Relaxed structures: Fm-3m Al(100) on Cmcm FeAl6(001)

21 cells of Al(100) on 7 of FeAl6(001), with [05-1] along [1-30]; the film is strained by +1.3% and −2.1% in the plane and +0.7% along its normal. The learned potential PET-MAD placed the film on the substrate, for up to three pairs of terminations. DFT then relaxed up to 6 Å on each side of the interface, with the rest of the substrate held and the rest of the film rigid, and the same atoms of each slab alone.

The interface (Al252Fe21), relaxed in r2SCAN+rVV10:
273
Lattice="-9.0632 4.8275 0 -6.9462 -14.4825 0 0 0 38.4" pbc="T T F"
Al -12.396 -10.489 7.374
Al -7.52 -10.489 7.374
Al -11.707 -5.661 7.374
Al -6.83 -5.661 7.374
Al -11.017 -0.834 7.374
Al -6.14 -0.834 7.374
Al -1.264 -0.834 7.374
Al -15.022 -9.234 7.477
Al -10.145 -9.234 7.477
Al -5.269 -9.234 7.477
Al -9.455 -4.407 7.477
Al -4.579 -4.407 7.477
Al -8.765 0.421 7.477
Al -3.889 0.421 7.477
Al -8.56 -12.771 8.096
Al -12.747 -7.944 8.096
Al -7.87 -7.944 8.096
Al -12.057 -3.116 8.096
Al -7.181 -3.116 8.096
Al -2.304 -3.116 8.096
Al -6.491 1.711 8.096
Al -11.037 -11.989 9.401
Al -6.16 -11.989 9.401
Al -10.347 -7.161 9.401
Al -5.471 -7.161 9.401
Al -9.657 -2.334 9.401
Al -4.781 -2.334 9.401
Al -8.967 2.494 9.401
Fe -7.199 -14.326 9.619
Fe -11.386 -9.499 9.619
Fe -6.51 -9.499 9.619
Fe -10.696 -4.671 9.619
Fe -5.82 -4.671 9.619
Fe -10.006 0.156 9.619
Fe -5.13 0.156 9.619
Al -13.864 -10.233 9.735
Al -8.987 -10.233 9.735
Al -13.174 -5.405 9.735
Al -8.297 -5.405 9.735
Al -3.421 -5.405 9.735
Al -7.607 -0.578 9.735
Al -2.731 -0.578 9.735
Al -8.52 -12.782 10.806
Al -12.707 -7.955 10.806
Al -7.83 -7.955 10.806
Al -12.017 -3.127 10.806
Al -7.14 -3.127 10.806
Al -2.264 -3.127 10.806
Al -6.45 1.7 10.806
Al -12.089 -10.548 11.739
Al -7.212 -10.548 11.739
Al -15.134 -8.746 11.747
Al -10.258 -8.746 11.747
Al -5.381 -8.746 11.747
Al -11.399 -5.72 11.739
Al -6.522 -5.72 11.739
Al -9.568 -3.918 11.747
Al -4.691 -3.918 11.747
Al -10.709 -0.893 11.739
Al -5.832 -0.893 11.739
Al -0.956 -0.893 11.739
Al -8.878 0.909 11.747
Al -4.001 0.909 11.747
Al -9.656 -11.358 12.597
Al -13.843 -6.53 12.597
Al -8.966 -6.53 12.597
Al -4.09 -6.53 12.597
Al -8.276 -1.703 12.597
Al -3.4 -1.703 12.597
Al -7.586 3.125 12.597
Al -7.153 -12.197 13.91
Fe -10.973 -9.839 13.91
Fe -6.096 -9.839 13.91
Al -13.366 -9.127 13.91
Al -8.489 -9.127 13.91
Al -11.34 -7.37 13.91
Al -6.463 -7.37 13.91
Fe -10.283 -5.012 13.91
Fe -5.407 -5.012 13.91
Al -12.676 -4.299 13.91
Al -7.799 -4.299 13.91
Al -2.923 -4.299 13.91
Al -10.65 -2.542 13.91
Al -5.774 -2.542 13.91
Fe -9.593 -0.184 13.91
Fe -4.717 -0.184 13.91
Al -7.109 0.528 13.91
Al -2.233 0.528 13.91
Al -9.96 2.285 13.91
Al -5.084 2.285 13.91
Fe -8.903 4.643 13.91
Al -9.648 -11.388 15.192
Al -4.067 -6.555 15.236
Al -13.897 -6.497 15.232
Al -8.264 -1.695 15.229
Al -3.364 -1.73 15.196
Al -7.575 3.118 15.198
Al -8.98 -6.525 15.253
Al -12.09 -10.53 16.023
Al -3.887 0.815 16.02
Al -7.319 -10.416 16.123
Al -10.058 -8.871 16.057
Al -15.017 -8.822 16.052
Al -5.292 -8.799 16.131
Al -6.545 -5.708 16.113
Al -11.486 -5.592 16.087
Al -4.607 -3.98 16.088
Al -9.517 -3.933 16.103
Al -10.719 -0.882 16.105
Al -5.816 -0.905 16.056
Al -0.947 -0.894 16.093
Al -8.831 0.899 16.07
Al -12.548 -7.981 16.709
Al -8.379 -12.812 16.848
Al -7.055 -3.177 16.93
Al -6.354 1.673 16.854
Al -2.208 -3.118 16.989
Al -7.777 -7.895 17.097
Al -12.013 -3.073 17.154
Al -7.565 -0.573 18.046
Al -10.824 -11.979 18.05
Al -6.047 -11.899 18.144
Al -13.801 -10.199 18.102
Fe -11.284 -9.441 18.063
Fe -7.093 -14.287 18.244
Al -10.268 -7.13 18.165
Al -3.351 -5.319 18.199
Fe -10.617 -4.663 18.205
Al -4.698 -2.296 18.225
Al -2.641 -0.529 18.154
Fe -5.008 0.19 18.155
Al -5.432 -7.099 18.268
Al -8.243 -5.349 18.275
Fe -9.961 0.198 18.26
Fe -6.452 -9.416 18.357
Al -13.067 -5.323 18.413
Fe -5.785 -4.647 18.419
Al -9.678 -2.299 18.374
Al -8.93 2.514 18.351
Al -8.905 -10.064 18.497
Al -12.674 -7.891 19.299
Al -8.457 -12.693 19.431
Al -7.284 -3 19.51
Al -6.314 1.714 19.466
Al -2.322 -3.018 19.637
Al -7.823 -7.845 19.814
Al -11.816 -3.404 19.943
Al -11.925 -10.548 19.982
Al -5.943 -0.834 20.195
Al -8.549 0.534 20.31
Al -10.867 -0.765 20.444
Al -3.798 0.726 20.404
Al -6.969 -10.665 20.542
Al -5.29 -8.621 20.498
Al -15.153 -8.457 20.536
Al -10.014 -5.717 20.534
Al -1.314 -0.644 20.477
Al -10.209 -8.565 20.616
Al -4.427 -6.034 20.601
Al -4.85 -3.394 20.628
Al -7.065 -5.415 20.761
Al -7.797 3.41 20.819
Al -9.488 -3.028 21.032
Al -12.855 -6.039 21.144
Al -9.622 -11.279 21.208
Al -12.742 -8.848 21.666
Al -10.142 1.914 21.98
Al -5.42 2.44 21.977
Al -7.187 -2.217 22.126
Al -8.403 -7.115 22.69
Al -9.32 -0.776 22.729
Al -5.649 -0.152 22.712
Al -7.732 -12.499 22.807
Al -5.624 -6.957 22.846
Al -11.404 -4.466 22.808
Al -3.216 -4.014 22.822
Al -3.157 -1.222 22.75
Al -7.729 1.53 22.829
Al -8.101 -9.767 22.922
Al -11.863 -1.848 22.91
Al -5.294 -9.616 23.005
Al -11.106 -7.197 22.969
Al -8.631 -4.441 23.03
Al -5.852 -4.266 23.02
Al -0.42 -0.67 23.062
Al -10.876 -10.037 23.158
Al -14.13 -7.451 23.194
Al -3.399 1.48 23.161
Al -13.803 -10.36 23.388
Al -6.82 -8.327 24.949
Al -10.183 -2.998 24.908
Al -7.375 -2.829 24.941
Al -4.57 -2.581 24.888
Al -1.796 -2.39 24.898
Al -7.657 -0.123 24.925
Al -12.105 -11.619 25.02
Al -9.28 -11.327 25.032
Al -6.563 -11.052 25.012
Al -12.41 -8.745 25.044
Al -9.579 -8.511 24.998
Al -3.962 -8.119 24.962
Al -12.726 -5.998 25.005
Al -9.933 -5.785 24.994
Al -7.134 -5.643 25.004
Al -4.281 -5.4 24.971
Al -10.577 -0.261 24.996
Al -2.007 0.34 25.038
Al -15.298 -8.986 25.102
Al -4.825 0.129 25.13
Al -8.066 2.648 25.173
Al -7.753 -12.593 27.021
Al -13.694 -10.294 27.021
Al -10.875 -10.064 27.021
Al -8.056 -9.835 27.021
Al -5.236 -9.605 27.021
Al -13.997 -7.536 27.021
Al -11.177 -7.306 27.021
Al -8.358 -7.076 27.021
Al -5.538 -6.846 27.021
Al -11.48 -4.547 27.021
Al -8.66 -4.317 27.021
Al -5.841 -4.088 27.021
Al -3.022 -3.858 27.021
Al -11.782 -1.789 27.021
Al -8.963 -1.559 27.021
Al -6.143 -1.329 27.021
Al -3.324 -1.099 27.021
Al -0.504 -0.869 27.021
Al -9.265 1.2 27.021
Al -6.446 1.43 27.021
Al -3.626 1.659 27.021
Al -12.135 -11.559 29.042
Al -9.315 -11.329 29.042
Al -6.496 -11.099 29.042
Al -15.257 -9.03 29.042
Al -12.437 -8.801 29.042
Al -9.618 -8.571 29.042
Al -6.798 -8.341 29.042
Al -3.979 -8.111 29.042
Al -12.74 -6.042 29.042
Al -9.92 -5.812 29.042
Al -7.101 -5.582 29.042
Al -4.281 -5.352 29.042
Al -10.223 -3.054 29.042
Al -7.403 -2.824 29.042
Al -4.584 -2.594 29.042
Al -1.764 -2.364 29.042
Al -10.525 -0.295 29.042
Al -7.705 -0.065 29.042
Al -4.886 0.165 29.042
Al -2.067 0.395 29.042
Al -8.008 2.693 29.042
Al -7.754 -12.595 31.079
Al -13.695 -10.296 31.079
Al -10.876 -10.066 31.079
Al -8.057 -9.836 31.079
Al -5.237 -9.606 31.079
Al -13.998 -7.537 31.079
Al -11.178 -7.307 31.079
Al -8.359 -7.078 31.079
Al -5.539 -6.848 31.079
Al -11.481 -4.549 31.079
Al -8.661 -4.319 31.079
Al -5.842 -4.089 31.079
Al -3.022 -3.859 31.079
Al -11.783 -1.79 31.079
Al -8.964 -1.56 31.079
Al -6.144 -1.331 31.079
Al -3.325 -1.101 31.079
Al -0.505 -0.871 31.079
Al -9.266 1.198 31.079
Al -6.447 1.428 31.079
Al -3.627 1.658 31.079

The strained slab of Fm-3m Al(100) alone (Al126), relaxed in r2SCAN+rVV10:
126
Lattice="-9.0632 4.8275 0 -6.9462 -14.4825 0 0 0 24" pbc="T T F"
Al -12.155 -11.573 6.93
Al -9.336 -11.343 6.93
Al -6.516 -11.114 6.93
Al -15.277 -9.045 6.93
Al -12.458 -8.815 6.93
Al -9.638 -8.585 6.93
Al -6.819 -8.355 6.93
Al -3.999 -8.125 6.93
Al -12.76 -6.056 6.93
Al -9.941 -5.826 6.93
Al -7.121 -5.596 6.93
Al -4.302 -5.367 6.93
Al -10.243 -3.068 6.93
Al -7.424 -2.838 6.93
Al -4.604 -2.608 6.93
Al -1.785 -2.378 6.93
Al -10.546 -0.309 6.93
Al -7.726 -0.079 6.93
Al -4.907 0.151 6.93
Al -2.087 0.381 6.93
Al -8.028 2.679 6.93
Al -7.776 -12.608 8.966
Al -13.717 -10.309 8.966
Al -10.898 -10.079 8.966
Al -8.078 -9.849 8.966
Al -5.259 -9.619 8.966
Al -14.019 -7.55 8.966
Al -11.2 -7.32 8.966
Al -8.381 -7.09 8.966
Al -5.561 -6.861 8.966
Al -11.502 -4.562 8.966
Al -8.683 -4.332 8.966
Al -5.864 -4.102 8.966
Al -3.044 -3.872 8.966
Al -11.805 -1.803 8.966
Al -8.986 -1.573 8.966
Al -6.166 -1.344 8.966
Al -3.347 -1.114 8.966
Al -0.527 -0.884 8.966
Al -9.288 1.185 8.966
Al -6.468 1.415 8.966
Al -3.649 1.645 8.966
Al -12.155 -11.574 10.986
Al -9.335 -11.344 10.986
Al -6.516 -11.114 10.986
Al -15.277 -9.045 10.986
Al -12.457 -8.815 10.986
Al -9.638 -8.585 10.986
Al -6.818 -8.355 10.986
Al -3.999 -8.125 10.986
Al -12.76 -6.056 10.986
Al -9.94 -5.827 10.986
Al -7.121 -5.597 10.986
Al -4.301 -5.367 10.986
Al -10.243 -3.068 10.986
Al -7.423 -2.838 10.986
Al -4.604 -2.608 10.986
Al -1.784 -2.378 10.986
Al -10.545 -0.309 10.986
Al -7.726 -0.08 10.986
Al -4.906 0.15 10.986
Al -2.087 0.38 10.986
Al -8.028 2.679 10.986
Al -7.774 -12.607 13.012
Al -13.715 -10.309 13.012
Al -10.896 -10.079 13.012
Al -8.076 -9.849 13.012
Al -5.257 -9.619 13.012
Al -14.018 -7.55 13.012
Al -11.198 -7.32 13.012
Al -8.379 -7.09 13.012
Al -5.559 -6.861 13.012
Al -11.501 -4.562 13.012
Al -8.681 -4.332 13.012
Al -5.862 -4.102 13.012
Al -3.042 -3.872 13.012
Al -11.803 -1.803 13.012
Al -8.983 -1.573 13.012
Al -6.164 -1.343 13.012
Al -3.345 -1.114 13.012
Al -0.525 -0.884 13.012
Al -9.286 1.185 13.012
Al -6.467 1.415 13.012
Al -3.647 1.645 13.012
Al -12.155 -11.574 15.033
Al -9.336 -11.344 15.033
Al -6.516 -11.114 15.033
Al -15.277 -9.045 15.033
Al -12.458 -8.815 15.033
Al -9.638 -8.585 15.033
Al -6.819 -8.355 15.033
Al -3.999 -8.125 15.033
Al -12.76 -6.056 15.033
Al -9.941 -5.827 15.033
Al -7.121 -5.597 15.033
Al -4.302 -5.367 15.033
Al -10.243 -3.068 15.033
Al -7.424 -2.838 15.033
Al -4.604 -2.608 15.033
Al -1.785 -2.378 15.033
Al -10.546 -0.309 15.033
Al -7.726 -0.08 15.033
Al -4.907 0.15 15.033
Al -2.087 0.38 15.033
Al -8.029 2.679 15.033
Al -7.775 -12.609 17.07
Al -13.716 -10.31 17.07
Al -10.897 -10.08 17.07
Al -8.077 -9.851 17.07
Al -5.258 -9.621 17.07
Al -14.019 -7.552 17.07
Al -11.199 -7.322 17.07
Al -8.38 -7.092 17.07
Al -5.56 -6.862 17.07
Al -11.502 -4.563 17.07
Al -8.682 -4.333 17.07
Al -5.863 -4.104 17.07
Al -3.043 -3.874 17.07
Al -11.804 -1.805 17.07
Al -8.985 -1.575 17.07
Al -6.165 -1.345 17.07
Al -3.346 -1.115 17.07
Al -0.526 -0.885 17.07
Al -9.287 1.184 17.07
Al -6.467 1.414 17.07
Al -3.648 1.643 17.07

The interface (Al252Fe21), relaxed in r2SCAN+rVV10:
273
Lattice="-9.0632 4.8275 0 -6.9462 -14.4825 0 0 0 38.4" pbc="T T F"
Al -8.405 -12.806 7.11
Al -12.592 -7.979 7.11
Al -7.715 -7.979 7.11
Al -11.902 -3.151 7.11
Al -7.025 -3.151 7.11
Al -2.149 -3.151 7.11
Al -6.335 1.676 7.11
Al -10.908 -11.968 8.285
Al -6.031 -11.968 8.285
Al -13.755 -10.211 8.293
Al -8.879 -10.211 8.293
Al -10.218 -7.141 8.285
Al -5.341 -7.141 8.285
Al -13.065 -5.384 8.293
Al -8.189 -5.384 8.293
Al -3.312 -5.384 8.293
Al -9.528 -2.313 8.285
Al -4.651 -2.313 8.285
Al -7.499 -0.556 8.293
Al -2.622 -0.556 8.293
Al -8.838 2.514 8.285
Fe -7.115 -14.287 8.495
Fe -11.302 -9.459 8.495
Fe -6.426 -9.459 8.495
Fe -10.612 -4.632 8.495
Fe -5.736 -4.632 8.495
Fe -9.922 0.196 8.495
Fe -5.046 0.196 8.495
Al -8.423 -12.781 9.729
Al -12.609 -7.954 9.729
Al -7.733 -7.954 9.729
Al -11.919 -3.126 9.729
Al -7.043 -3.126 9.729
Al -2.166 -3.126 9.729
Al -6.353 1.702 9.729
Al -12.118 -10.496 10.543
Al -7.241 -10.496 10.543
Al -15.04 -8.797 10.542
Al -10.164 -8.797 10.542
Al -5.287 -8.797 10.542
Al -11.428 -5.668 10.543
Al -6.552 -5.668 10.543
Al -9.474 -3.97 10.542
Al -4.597 -3.97 10.542
Al -10.738 -0.841 10.543
Al -5.862 -0.841 10.543
Al -0.985 -0.841 10.543
Al -8.784 0.858 10.542
Al -3.907 0.858 10.542
Al -9.669 -11.343 11.388
Al -13.856 -6.516 11.388
Al -8.979 -6.516 11.388
Al -4.102 -6.516 11.388
Al -8.289 -1.688 11.388
Al -3.413 -1.688 11.388
Al -7.599 3.139 11.388
Al -7.153 -12.197 12.706
Fe -10.973 -9.839 12.706
Fe -6.096 -9.839 12.706
Al -13.366 -9.127 12.706
Al -8.489 -9.127 12.706
Al -11.34 -7.37 12.706
Al -6.463 -7.37 12.706
Fe -10.283 -5.012 12.706
Fe -5.407 -5.012 12.706
Al -12.676 -4.299 12.706
Al -7.799 -4.299 12.706
Al -2.923 -4.299 12.706
Al -10.65 -2.542 12.706
Al -5.774 -2.542 12.706
Fe -9.593 -0.184 12.706
Fe -4.717 -0.184 12.706
Al -7.109 0.528 12.706
Al -2.233 0.528 12.706
Al -9.96 2.285 12.706
Al -5.084 2.285 12.706
Fe -8.903 4.643 12.706
Al -9.656 -11.358 14.019
Al -13.843 -6.53 14.019
Al -8.966 -6.53 14.019
Al -4.09 -6.53 14.019
Al -8.276 -1.703 14.019
Al -3.4 -1.703 14.019
Al -7.586 3.125 14.019
Al -15.055 -8.781 14.83
Al -0.97 -0.874 14.838
Al -12.085 -10.545 14.873
Al -7.231 -10.496 14.874
Al -10.156 -8.8 14.871
Al -5.303 -8.772 14.892
Al -11.415 -5.697 14.875
Al -6.536 -5.709 14.883
Al -9.491 -3.961 14.852
Al -4.587 -3.994 14.876
Al -10.768 -0.832 14.897
Al -5.889 -0.83 14.895
Al -8.792 0.846 14.886
Al -3.962 0.902 14.874
Al -8.446 -12.777 15.73
Al -7.058 -3.13 15.728
Al -12.606 -7.956 15.754
Al -7.761 -7.935 15.845
Al -11.948 -3.116 15.764
Al -2.207 -3.121 15.812
Al -6.402 1.732 15.864
Al -13.809 -10.182 16.86
Al -8.257 -5.367 16.91
Al -2.669 -0.566 16.869
Fe -7.117 -14.32 16.955
Al -6.031 -11.977 16.999
Al -8.885 -10.215 16.977
Fe -11.3 -9.508 17.047
Al -13.064 -5.381 16.995
Fe -10.612 -4.653 17.021
Al -9.554 -2.262 16.99
Al -4.702 -2.309 16.99
Al -8.876 2.544 16.974
Al -10.952 -11.956 17.135
Fe -6.393 -9.473 17.08
Al -10.226 -7.197 17.068
Al -5.394 -7.122 17.131
Al -3.37 -5.348 17.096
Fe -5.764 -4.645 17.055
Al -7.546 -0.472 17.118
Fe -9.959 0.192 17.114
Fe -5.057 0.168 17.071
Al -8.42 -12.709 18.373
Al -12.662 -7.864 18.444
Al -11.937 -3.084 18.398
Al -7.163 -2.971 18.367
Al -2.361 -3.094 18.522
Al -7.753 -7.991 18.579
Al -6.339 1.662 18.606
Al -14.997 -8.982 19.045
Al -1.129 -0.832 19.003
Al -7.149 -10.62 19.114
Al -12.441 -10.406 19.106
Al -11.319 -5.758 19.122
Al -6.856 -5.618 19.117
Al -9.394 -3.98 19.068
Al -3.654 0.643 19.069
Al -10.124 -9.183 19.214
Al -5.076 -9.003 19.249
Al -4.802 -3.875 19.223
Al -5.703 -0.942 19.221
Al -8.862 1.136 19.216
Al -10.686 -0.923 19.262
Al -8.276 -13.553 21.143
Al -12.414 -2.619 21.12
Al -3.838 -1.951 21.111
Al -7.302 3.343 21.064
Al -11.726 -8.085 21.193
Al -8.932 -7.925 21.233
Al -6.192 -7.572 21.216
Al -7.011 0.544 21.215
Al -8.651 -10.749 21.287
Al -9.238 -5.238 21.334
Al -3.425 -4.729 21.303
Al -9.536 -2.471 21.313
Al -6.708 -2.217 21.283
Al -1.013 -1.89 21.341
Al -11.362 -10.946 21.384
Al -5.855 -10.413 21.425
Al -14.523 -8.312 21.457
Al -12.156 -5.343 21.486
Al -6.284 -4.862 21.47
Al -9.766 0.243 21.486
Al -4.237 0.799 21.512
Al -9.846 -12.196 23.344
Al -7.088 -11.979 23.322
Al -12.983 -9.66 23.266
Al -10.174 -9.405 23.293
Al -7.39 -9.182 23.294
Al -4.574 -8.908 23.338
Al -10.495 -6.688 23.31
Al -7.661 -6.445 23.332
Al -4.805 -6.208 23.293
Al -10.774 -3.92 23.324
Al -7.965 -3.698 23.33
Al -5.064 -3.41 23.319
Al -2.316 -3.241 23.323
Al -11.088 -1.217 23.345
Al -8.214 -0.953 23.328
Al -5.45 -0.727 23.317
Al -2.599 -0.488 23.279
Al -8.519 1.839 23.332
Al -5.785 2.076 23.297
Al -8.862 4.576 23.288
Al -13.296 -6.888 23.378
Al -8.312 -13.474 25.308
Al -11.427 -10.927 25.296
Al -8.608 -10.687 25.317
Al -5.802 -10.464 25.305
Al -14.563 -8.409 25.308
Al -11.739 -8.186 25.302
Al -8.925 -7.94 25.308
Al -6.105 -7.706 25.313
Al -12.036 -5.403 25.327
Al -9.219 -5.185 25.317
Al -6.385 -4.952 25.308
Al -3.574 -4.722 25.319
Al -12.339 -2.66 25.318
Al -9.507 -2.426 25.32
Al -6.686 -2.21 25.314
Al -3.856 -1.941 25.308
Al -1.045 -1.732 25.307
Al -9.814 0.334 25.304
Al -6.994 0.567 25.318
Al -4.183 0.794 25.303
Al -7.292 3.343 25.305
Al -9.867 -12.193 27.322
Al -7.048 -11.963 27.322
Al -12.989 -9.664 27.322
Al -10.169 -9.434 27.322
Al -7.35 -9.204 27.322
Al -4.53 -8.974 27.322
Al -13.291 -6.905 27.322
Al -10.472 -6.676 27.322
Al -7.652 -6.446 27.322
Al -4.833 -6.216 27.322
Al -10.774 -3.917 27.322
Al -7.955 -3.687 27.322
Al -5.135 -3.457 27.322
Al -2.316 -3.227 27.322
Al -11.077 -1.158 27.322
Al -8.257 -0.928 27.322
Al -5.438 -0.698 27.322
Al -2.618 -0.469 27.322
Al -8.56 1.83 27.322
Al -5.74 2.06 27.322
Al -8.862 4.589 27.322
Al -8.307 -13.457 29.343
Al -11.429 -10.929 29.343
Al -8.61 -10.699 29.343
Al -5.79 -10.469 29.343
Al -14.551 -8.4 29.343
Al -11.732 -8.17 29.343
Al -8.912 -7.94 29.343
Al -6.093 -7.71 29.343
Al -12.034 -5.412 29.343
Al -9.214 -5.182 29.343
Al -6.395 -4.952 29.343
Al -3.576 -4.722 29.343
Al -12.336 -2.653 29.343
Al -9.517 -2.423 29.343
Al -6.697 -2.193 29.343
Al -3.878 -1.963 29.343
Al -1.059 -1.734 29.343
Al -9.819 0.335 29.343
Al -7 0.565 29.343
Al -4.181 0.795 29.343
Al -7.302 3.324 29.343
Al -9.868 -12.194 31.38
Al -7.048 -11.964 31.38
Al -12.99 -9.665 31.38
Al -10.17 -9.436 31.38
Al -7.351 -9.206 31.38
Al -4.532 -8.976 31.38
Al -13.292 -6.907 31.38
Al -10.473 -6.677 31.38
Al -7.653 -6.447 31.38
Al -4.834 -6.217 31.38
Al -10.775 -3.918 31.38
Al -7.956 -3.689 31.38
Al -5.136 -3.459 31.38
Al -2.317 -3.229 31.38
Al -11.078 -1.16 31.38
Al -8.258 -0.93 31.38
Al -5.439 -0.7 31.38
Al -2.619 -0.47 31.38
Al -8.561 1.829 31.38
Al -5.741 2.058 31.38
Al -8.863 4.587 31.38
